Relaxed surfaces of Ba3AgPb3 (C2/m)

Miller indices refer to the conventional cell with roughly a = 12.6 Å, b = 5.3 Å, c = 17.2 Å, beta = 110.9°. A slab's termination, or an adsorbate's site, needn't be the most stable one. Unless it was free, the lattice is the bulk crystal's, which may come from another functional.

A (20-1) slab (4 Ag, 12 Ba and 12 Pb atoms), relaxed in r2SCAN:
28
Lattice="5.2246 0 0 2.6123 16.0241 0 0 0 25.5891" pbc="T T F"
Ba 2.612 9.843 7.917
Ba 2.611 14.779 7.863
Ba 5.223 3.925 8.069
Pb 5.224 7.492 8.328
Pb 2.611 1.296 8.575
Pb 5.225 12.319 8.653
Ag 2.612 6.353 9.191
Ag 5.224 9.803 10.321
Pb 5.224 14.859 10.496
Pb 2.61 3.683 10.598
Ba 2.612 12.379 11.25
Ba 5.224 1.249 11.344
Pb 2.612 8.618 11.334
Ba 5.224 6.067 11.65
Ba 5.225 9.944 13.939
Ba 5.225 14.762 14.245
Ba 2.613 3.632 14.339
Pb 2.612 7.393 14.255
Pb 2.614 12.328 14.991
Pb 5.225 1.152 15.093
Ag 5.225 6.208 15.268
Ag 2.613 9.658 16.398
Pb 5.224 3.692 16.936
Pb 2.613 14.715 17.014
Pb 5.225 8.519 17.261
Ba 5.226 12.086 17.52
Ba 2.613 1.232 17.726
Ba 2.613 6.168 17.672

A (001) slab (2 Ag, 6 Ba and 6 Pb atoms), relaxed in r2SCAN with the first 4 atoms held:
14
Lattice="5.2246 0 0 2.6123 6.2728 0 0 0 29.3517" pbc="T T F"
Pb 5.225 0.932 13.966
Ba 5.225 4.617 13.99
Ba 2.612 1.717 16.428
Pb 2.612 5.343 16.489
Ba 2.612 4.519 7.97
Pb 5.225 1.959 8.469
Ag 2.612 0.635 8.624
Pb 5.225 4.482 10.378
Ba 2.612 1.828 11.548
Ag 2.612 5.461 11.55
Pb 5.225 0.983 18.948
Ba 5.225 4.568 18.977
Pb 2.612 5.441 21.391
Ba 2.612 1.709 21.557

A (10-1) slab (4 Ag, 12 Ba and 12 Pb atoms), relaxed in r2SCAN with the first 10 atoms held:
28
Lattice="5.2246 0 0 0 17.2204 0 0 0 26.0496" pbc="T T F"
Pb 2.612 5.175 11.141
Ag 0 3.781 11.632
Ba 0 7.45 12.069
Ba 2.612 15.499 12.141
Pb 0 0.857 12.313
Pb 2.612 9.472 13.737
Ba 0 12.05 13.908
Ba 2.612 2.879 13.981
Ag 2.612 6.547 14.417
Pb 0 5.154 14.909
Pb 0 11.804 7.986
Ba 2.612 14.382 7.977
Ba 0 5.414 8.472
Ag 0 9.023 8.946
Pb 2.612 7.547 9.018
Pb 0 16.46 9.558
Ba 2.612 1.712 9.966
Ba 2.612 10.874 10.33
Pb 0 13.509 10.545
Pb 2.612 14.04 15.504
Ba 0 16.675 15.719
Ba 0 8.616 16.084
Pb 2.612 11.089 16.492
Pb 0 2.782 17.032
Ag 2.612 1.306 17.103
Ba 2.612 4.915 17.577
Ba 0 13.167 18.073
Pb 2.612 15.745 18.063
